Relaxed structures from a DFT study of Mn on Si's site in SiC (P63mc); 4H polytype, quasi-cubic (k) Si site

They can include metastable forms, forms that only their symmetry keeps from distorting, and reference structures, such as a clean host or a free molecule. Many lattices were held, and may come from another functional.

A supercell with the defect (36 C, 1 Mn and 35 Si atoms, charge +1, net moment 2 μB), relaxed in r2SCAN:
72
Lattice="9.228 0 0 4.614 7.9917 0 0 0 10.0714" pbc="T T T"
Si 4.614 2.664 0.005
Si 7.699 2.687 0.015
Si 10.757 2.686 0.015
Si 6.175 5.325 0.015
Si 9.228 5.328 0.004
Si 12.28 5.324 0.015
Si 7.705 7.973 0.015
Si 10.751 7.973 0.015
C 0 0 1.891
C 3.081 0 1.891
C 6.147 0 1.89
C 1.54 2.668 1.89
C 4.614 2.664 1.887
C 7.688 2.668 1.891
C 3.073 5.324 1.891
C 6.154 5.324 1.89
C 9.228 5.328 1.89
Si 3.079 1.777 2.522
Si 6.149 1.778 2.522
Si 9.228 1.799 2.513
Si 4.614 4.437 2.522
Si 7.692 4.442 2.527
Si 10.763 4.441 2.527
Si 6.172 7.092 2.513
Si 9.228 7.101 2.527
Si 12.284 7.092 2.514
C 3.076 1.776 4.411
C 6.152 1.776 4.411
C 9.228 1.775 4.406
C 4.614 4.439 4.411
C 7.691 4.44 4.415
C 10.765 4.44 4.415
C 6.151 7.104 4.406
C 9.228 7.103 4.415
C 12.305 7.104 4.406
Si 0 0 5.02
Si 3.078 0.002 5.031
Si 6.15 0.002 5.031
Si 1.54 2.664 5.031
Si 4.614 2.664 5.034
Si 7.687 2.665 5.031
Si 3.077 5.325 5.031
Si 6.151 5.325 5.031
Si 9.228 5.328 5.039
C 0 0 6.916
C 4.614 2.664 6.923
C 7.691 2.665 6.922
C 10.765 2.665 6.923
C 6.154 5.328 6.923
C 9.228 5.328 6.924
C 12.302 5.328 6.922
C 7.69 7.99 6.922
C 10.766 7.99 6.923
Si 1.54 0.889 7.528
Si 4.614 0.889 7.548
Si 7.688 0.889 7.528
Si 3.077 3.551 7.548
Si 6.151 3.551 7.548
Si 4.613 6.214 7.528
Si 9.228 3.554 7.551
Si 7.692 6.214 7.551
Si 10.764 6.215 7.551
C 1.564 0.903 9.437
C 4.614 0.89 9.444
C 7.664 0.903 9.437
C 3.078 3.551 9.444
C 6.15 3.551 9.444
C 9.228 3.556 9.446
C 4.613 6.185 9.437
C 7.694 6.213 9.446
C 10.762 6.213 9.446
Mn 0 0 10.049

A supercell with the defect (128 C, 1 Mn and 127 Si atoms, charge +1, net moment 2 μB), relaxed in r2SCAN:
256
Lattice="12.304 0 0 6.152 10.6556 0 0 0 20.1428" pbc="T T T"
Si 4.616 2.665 0.004
Si 7.689 2.665 0.003
Si 10.768 2.687 0.013
Si 13.835 2.69 0.016
Si 6.152 5.326 0.003
Si 9.23 5.329 0.003
Si 12.302 5.334 0.003
Si 15.374 5.331 0.005
Si 7.711 7.982 0.013
Si 10.771 7.986 0.003
Si 13.833 7.986 0.003
Si 16.892 7.986 0.015
Si 9.247 10.635 0.016
Si 12.304 10.648 0.006
Si 15.362 10.635 0.015
C 0.001 0 1.892
C 3.082 -0.001 1.892
C 6.152 0 1.889
C 9.222 -0.001 1.891
C 1.541 2.669 1.891
C 4.614 2.664 1.888
C 7.69 2.664 1.888
C 10.763 2.669 1.89
C 3.076 5.328 1.889
C 6.152 5.327 1.888
C 9.227 5.327 1.888
C 12.303 5.328 1.889
C 4.611 7.987 1.891
C 7.693 7.987 1.89
C 10.766 7.991 1.889
C 13.841 7.991 1.889
Si 3.081 1.779 2.524
Si 6.153 1.777 2.523
Si 9.224 1.779 2.524
Si 12.305 1.802 2.517
Si 4.615 4.44 2.523
Si 7.69 4.44 2.523
Si 10.765 4.447 2.526
Si 13.843 4.448 2.527
Si 6.153 7.099 2.524
Si 9.234 7.1 2.526
Si 12.304 7.104 2.525
Si 15.375 7.1 2.527
Si 7.712 9.756 2.517
Si 10.774 9.765 2.527
Si 13.836 9.765 2.527
Si 16.898 9.756 2.518
C 3.078 1.778 4.412
C 6.154 1.777 4.413
C 9.229 1.778 4.412
C 12.306 1.776 4.408
C 4.616 4.442 4.413
C 7.692 4.442 4.413
C 10.768 4.442 4.414
C 13.844 4.443 4.415
C 6.154 7.105 4.412
C 9.231 7.105 4.414
C 12.306 7.105 4.415
C 15.381 7.105 4.415
C 7.69 9.77 4.408
C 10.769 9.769 4.415
C 13.843 9.769 4.415
C 16.921 9.77 4.408
Si 0.001 0.001 5.037
Si 3.079 0.002 5.038
Si 6.153 0.002 5.041
Si 9.227 0.002 5.039
Si 1.542 2.666 5.038
Si 4.616 2.665 5.039
Si 7.69 2.665 5.039
Si 10.764 2.666 5.038
Si 3.078 5.328 5.041
Si 6.153 5.327 5.039
Si 9.228 5.328 5.041
Si 12.305 5.33 5.042
Si 4.615 7.99 5.038
Si 7.691 7.989 5.038
Si 10.768 7.992 5.042
Si 13.842 7.992 5.042
C 0 0 6.92
C 3.075 0 6.922
C 6.152 0 6.925
C 9.229 0 6.922
C 1.537 2.664 6.922
C 4.614 2.664 6.924
C 7.69 2.664 6.924
C 10.767 2.664 6.922
C 3.076 5.328 6.925
C 6.152 5.328 6.924
C 9.228 5.328 6.925
C 12.304 5.328 6.925
C 4.614 7.993 6.922
C 7.69 7.993 6.922
C 10.766 7.992 6.925
C 13.842 7.992 6.925
Si 1.537 0.887 7.554
Si 4.613 0.887 7.555
Si 7.689 0.888 7.556
Si 10.765 0.887 7.554
Si 3.075 3.551 7.555
Si 6.151 3.551 7.556
Si 9.227 3.551 7.555
Si 12.303 3.552 7.555
Si 4.613 6.215 7.556
Si 7.689 6.215 7.555
Si 10.765 6.215 7.557
Si 13.841 6.215 7.557
Si 6.151 8.879 7.554
Si 9.228 8.879 7.556
Si 12.303 8.879 7.557
Si 15.379 8.879 7.556
C 1.536 0.886 9.447
C 4.612 0.886 9.448
C 7.688 0.886 9.448
C 10.764 0.886 9.447
C 3.074 3.55 9.448
C 9.226 3.55 9.448
C 12.302 3.55 9.448
C 6.15 3.55 9.448
C 4.612 6.214 9.448
C 7.688 6.214 9.448
C 10.764 6.214 9.449
C 13.84 6.214 9.449
C 6.15 8.878 9.447
C 9.226 8.878 9.448
C 12.302 8.878 9.449
C 15.378 8.878 9.448
Si -0.001 -0.001 10.069
Si 3.075 -0.001 10.07
Si 6.151 -0.001 10.071
Si 9.227 -0.001 10.07
Si 1.537 2.663 10.07
Si 4.613 2.663 10.071
Si 7.689 2.663 10.071
Si 10.765 2.663 10.07
Si 3.075 5.327 10.071
Si 6.151 5.327 10.071
Si 9.227 5.327 10.071
Si 12.303 5.327 10.071
Si 4.613 7.991 10.07
Si 7.689 7.991 10.07
Si 10.765 7.991 10.071
Si 13.841 7.991 10.071
C 0 0 11.958
C 3.076 0 11.959
C 6.152 0 11.959
C 9.228 0 11.958
C 1.538 2.664 11.959
C 4.614 2.664 11.959
C 7.69 2.664 11.959
C 10.765 2.664 11.959
C 3.076 5.327 11.959
C 6.152 5.327 11.959
C 9.227 5.327 11.959
C 12.304 5.327 11.96
C 4.614 7.991 11.958
C 7.69 7.991 11.959
C 10.766 7.991 11.96
C 13.842 7.991 11.959
Si 3.077 1.777 12.586
Si 6.153 1.777 12.587
Si 9.228 1.777 12.586
Si 12.305 1.777 12.584
Si 4.615 4.44 12.587
Si 7.69 4.44 12.587
Si 10.766 4.441 12.587
Si 13.843 4.441 12.587
Si 6.153 7.104 12.586
Si 9.229 7.104 12.587
Si 12.305 7.104 12.587
Si 15.38 7.104 12.587
Si 7.691 9.768 12.584
Si 10.767 9.768 12.587
Si 13.842 9.768 12.587
Si 16.918 9.768 12.584
C 3.078 1.778 14.483
C 6.154 1.778 14.483
C 9.23 1.778 14.483
C 12.306 1.779 14.482
C 4.616 4.442 14.483
C 7.692 4.442 14.483
C 10.768 4.442 14.484
C 13.844 4.442 14.483
C 6.154 7.105 14.483
C 9.23 7.105 14.484
C 12.306 7.105 14.483
C 15.382 7.105 14.483
C 7.693 9.769 14.482
C 10.769 9.769 14.483
C 13.844 9.769 14.483
C 16.919 9.769 14.481
Si 0.001 0.001 15.089
Si 3.079 0.001 15.099
Si 6.153 0.001 15.103
Si 9.228 0.001 15.099
Si 1.54 2.666 15.099
Si 4.616 2.665 15.103
Si 7.69 2.665 15.103
Si 10.766 2.666 15.1
Si 3.078 5.329 15.103
Si 6.153 5.328 15.103
Si 9.228 5.328 15.104
Si 12.305 5.329 15.103
Si 4.614 7.992 15.099
Si 7.691 7.991 15.1
Si 10.767 7.992 15.103
Si 13.842 7.992 15.103
C 0.001 0.001 16.99
C 6.153 0 16.994
C 4.614 2.664 16.995
C 7.691 2.664 16.995
C 10.767 2.665 16.996
C 13.842 2.666 16.994
C 3.076 5.328 16.995
C 6.152 5.328 16.995
C 9.228 5.328 16.996
C 12.304 5.328 16.994
C 7.691 7.992 16.996
C 10.766 7.992 16.994
C 13.841 7.991 16.994
C 16.916 7.992 16.994
C 9.23 10.654 16.994
C 15.379 10.654 16.994
Si 1.542 0.89 17.599
Si 4.616 0.889 17.62
Si 7.688 0.889 17.62
Si 10.763 0.888 17.601
Si 3.078 3.553 17.621
Si 6.152 3.552 17.623
Si 9.225 3.552 17.623
Si 12.303 3.555 17.622
Si 4.614 6.213 17.621
Si 7.689 6.213 17.623
Si 10.765 6.215 17.623
Si 13.841 6.215 17.623
Si 6.15 8.877 17.601
Si 9.231 8.877 17.622
Si 12.303 8.879 17.623
Si 15.375 8.877 17.621
C 1.567 0.903 19.51
C 4.614 0.888 19.517
C 7.689 0.888 19.517
C 10.738 0.897 19.51
C 9.226 3.55 19.519
C 3.076 3.551 19.518
C 6.151 3.551 19.519
C 12.301 3.556 19.519
C 4.614 6.214 19.518
C 7.688 6.215 19.519
C 10.764 6.214 19.519
C 13.839 6.214 19.519
C 6.147 8.851 19.51
C 9.231 8.874 19.519
C 12.301 8.877 19.519
C 15.371 8.873 19.518
Mn 0.004 0.003 20.121

A supercell with the defect (36 C, 1 Mn and 35 Si atoms, charge +1, net moment 2 μB), relaxed in HSE06 with r2SCAN's correction to the forces for the k-mesh:
72
Lattice="9.2062 0 0 4.6031 7.9728 0 0 0 10.0483" pbc="T T T"
Si 4.6 2.655 0.006
Si 7.676 2.68 0.017
Si 10.729 2.68 0.016
Si 6.159 5.308 0.016
Si 9.203 5.313 0.005
Si 12.246 5.308 0.017
Si 7.686 7.951 0.017
Si 10.721 7.951 0.017
C 0 -0.001 1.896
C 1.537 2.661 1.887
C 4.603 2.657 1.884
C 7.669 2.661 1.888
C 3.066 5.31 1.888
C 6.14 5.31 1.887
C 9.206 5.314 1.887
C 7.677 7.972 1.888
C 10.736 7.972 1.887
Si 3.074 1.775 2.518
Si 6.137 1.775 2.518
Si 9.209 1.797 2.511
Si 4.606 4.428 2.517
Si 7.677 4.433 2.523
Si 10.74 4.432 2.523
Si 6.161 7.077 2.511
Si 9.209 7.085 2.524
Si 12.257 7.077 2.511
C 3.075 1.778 4.402
C 6.143 1.778 4.402
C 9.213 1.777 4.398
C 4.609 4.435 4.402
C 7.679 4.436 4.406
C 10.746 4.436 4.406
C 6.143 7.093 4.398
C 9.212 7.091 4.406
C 12.282 7.093 4.398
Si 0.003 0.003 5.01
Si 3.074 0.005 5.02
Si 6.139 0.005 5.021
Si 1.54 2.662 5.021
Si 4.606 2.661 5.024
Si 7.672 2.662 5.02
Si 3.072 5.316 5.02
Si 6.14 5.316 5.021
Si 9.209 5.318 5.028
C 0.001 0 6.903
C 4.604 2.657 6.908
C 7.674 2.659 6.906
C 10.74 2.659 6.908
C 6.14 5.315 6.907
C 9.207 5.315 6.91
C 12.273 5.315 6.906
C 7.673 7.971 6.907
C 10.74 7.971 6.908
Si 1.536 0.885 7.51
Si 4.601 0.885 7.531
Si 7.667 0.886 7.51
Si 3.068 3.54 7.531
Si 6.134 3.54 7.531
Si 9.204 3.543 7.534
Si 4.601 6.195 7.51
Si 7.672 6.197 7.534
Si 10.736 6.197 7.534
C 1.562 0.9 9.413
C 4.597 0.883 9.423
C 7.631 0.901 9.413
C 3.064 3.537 9.423
C 6.129 3.537 9.424
C 9.2 3.543 9.426
C 4.597 6.155 9.413
C 7.67 6.193 9.426
C 10.73 6.193 9.426
Mn 13.806 7.971 10.024

A supercell with the defect (36 C, 1 Mn and 35 Si atoms, charge +1, net moment 2 μB), relaxed in PBEsol with r2SCAN's correction to the forces for the k-mesh:
72
Lattice="9.2371 0 0 4.6185 7.9995 0 0 0 10.0796" pbc="T T T"
Si 4.614 2.664 0.006
Si 7.704 2.685 0.017
Si 10.763 2.684 0.015
Si 6.177 5.33 0.016
Si 9.234 5.331 0.006
Si 12.289 5.328 0.017
Si 7.707 7.979 0.016
Si 10.761 7.979 0.015
C 0 0 1.872
C 3.084 0 1.894
C 6.153 0 1.893
C 1.543 2.669 1.893
C 4.619 2.666 1.89
C 7.695 2.67 1.894
C 3.077 5.327 1.894
C 6.16 5.328 1.893
C 9.237 5.332 1.894
Si 3.085 1.781 2.525
Si 6.158 1.781 2.525
Si 9.24 1.802 2.513
Si 4.621 4.442 2.525
Si 7.702 4.448 2.532
Si 10.776 4.447 2.532
Si 6.18 7.101 2.513
Si 9.24 7.109 2.531
Si 12.299 7.101 2.513
C 3.086 1.784 4.416
C 6.164 1.784 4.416
C 9.244 1.782 4.408
C 4.625 4.45 4.416
C 7.705 4.451 4.422
C 10.782 4.451 4.422
C 6.163 7.118 4.408
C 9.244 7.116 4.421
C 12.324 7.118 4.408
Si 0.003 0.004 5.023
Si 3.083 0.006 5.036
Si 6.161 0.006 5.037
Si 1.545 2.67 5.037
Si 4.622 2.67 5.04
Si 7.699 2.67 5.036
Si 3.084 5.335 5.036
Si 6.16 5.335 5.037
Si 9.24 5.337 5.045
C 0.001 0 6.918
C 1.539 2.666 6.931
C 4.619 2.666 6.93
C 7.7 2.666 6.93
C 6.16 5.334 6.931
C 9.238 5.333 6.931
C 12.316 5.334 6.93
C 7.698 7.997 6.93
C 10.778 7.998 6.931
Si 1.537 0.885 7.538
Si 7.697 0.886 7.538
Si 4.616 6.221 7.538
Si 4.616 0.888 7.555
Si 3.079 3.552 7.555
Si 6.155 3.552 7.555
Si 9.235 3.555 7.559
Si 7.698 6.218 7.559
Si 10.772 6.218 7.558
C 1.543 0.889 9.453
C 4.612 0.885 9.453
C 7.681 0.889 9.453
C 3.074 3.549 9.453
C 6.149 3.548 9.452
C 9.231 3.555 9.455
C 4.611 6.205 9.453
C 7.695 6.214 9.455
C 10.766 6.214 9.455
Mn 13.852 7.997 10.059
